Relaxed surfaces of LaPd3 (Pm-3m)

Miller indices refer to the conventional cell with roughly a = 4.2 Å. A slab's termination, or an adsorbate's site, needn't be the most stable one. Unless it was free, the lattice is the bulk crystal's, which may come from another functional.

A (111) slab (3 La and 9 Pd atoms), relaxed in RPBE:
12
Lattice="6.0459 0 0 3.023 5.2359 0 0 0 20.5765" pbc="T T F"
La 0 0 7.718
Pd 3.023 0.032 7.917
Pd 1.539 2.602 7.917
Pd 4.507 2.602 7.917
Pd 1.511 0.873 10.288
Pd 4.534 0.873 10.288
Pd 3.023 3.491 10.288
La 6.046 3.491 10.288
Pd 6.046 1.714 12.66
Pd 4.507 4.379 12.66
Pd 7.585 4.379 12.66
La 3.023 1.745 12.858

A (111) slab with H added as an adsorbate (1 H, 3 La and 9 Pd atoms), relaxed in RPBE with the first 8 atoms held:
13
Lattice="6.0459 0 0 3.023 5.2359 0 0 0 20.5765" pbc="T T F"
La 0 0 6.468
Pd 3.023 0.032 6.667
Pd 1.539 2.602 6.667
Pd 4.507 2.602 6.667
Pd 1.511 0.873 9.038
Pd 4.534 0.873 9.038
Pd 3.023 3.491 9.038
La 6.046 3.491 9.038
Pd 6.046 1.717 11.465
Pd 4.51 4.377 11.465
Pd 7.581 4.377 11.465
La 3.023 1.746 11.55
H 6.046 3.491 12.12

A (111) slab with H added as an adsorbate (1 H, 3 La and 9 Pd atoms), relaxed in RPBE with the first 8 atoms held:
13
Lattice="6.0459 0 0 3.023 5.2359 0 0 0 20.5765" pbc="T T F"
La 0 0 6.468
Pd 3.023 0.032 6.667
Pd 1.539 2.602 6.667
Pd 4.507 2.602 6.667
Pd 1.511 0.873 9.038
Pd 4.534 0.873 9.038
Pd 3.023 3.491 9.038
La 6.046 3.491 9.038
Pd 6.046 1.774 11.538
Pd 4.559 4.349 11.538
Pd 7.533 4.349 11.538
La 3.024 1.745 11.62
H 0 0 12.017

A (111) slab with CO added as an adsorbate (1 C, 3 La, 1 O and 9 Pd atoms), relaxed in RPBE with the first 8 atoms held:
14
Lattice="6.0459 0 0 3.023 5.2359 0 0 0 20.5765" pbc="T T F"
La 0 0 6.468
Pd 3.023 0.032 6.667
Pd 1.539 2.602 6.667
Pd 4.507 2.602 6.667
Pd 1.511 0.873 9.038
Pd 4.534 0.873 9.038
Pd 3.023 3.491 9.038
La 6.046 3.491 9.038
Pd 6.032 1.748 11.491
Pd 4.51 4.374 11.487
Pd 7.548 4.37 11.49
La 3.011 1.749 11.563
C 6.023 3.504 12.738
O 6.026 3.502 13.94

A (111) slab with CO added as an adsorbate (1 C, 3 La, 1 O and 9 Pd atoms), relaxed in RPBE with the first 8 atoms held:
14
Lattice="6.0459 0 0 3.023 5.2359 0 0 0 20.5765" pbc="T T F"
La 0 0 6.468
Pd 3.023 0.032 6.667
Pd 1.539 2.602 6.667
Pd 4.507 2.602 6.667
Pd 1.511 0.873 9.038
Pd 4.534 0.873 9.038
Pd 3.023 3.491 9.038
La 6.046 3.491 9.038
Pd 5.962 1.772 11.391
Pd 7.494 4.422 11.391
Pd 4.296 4.5 11.537
La 2.97 1.776 11.563
C 4.563 4.343 13.423
O 4.752 4.227 14.565
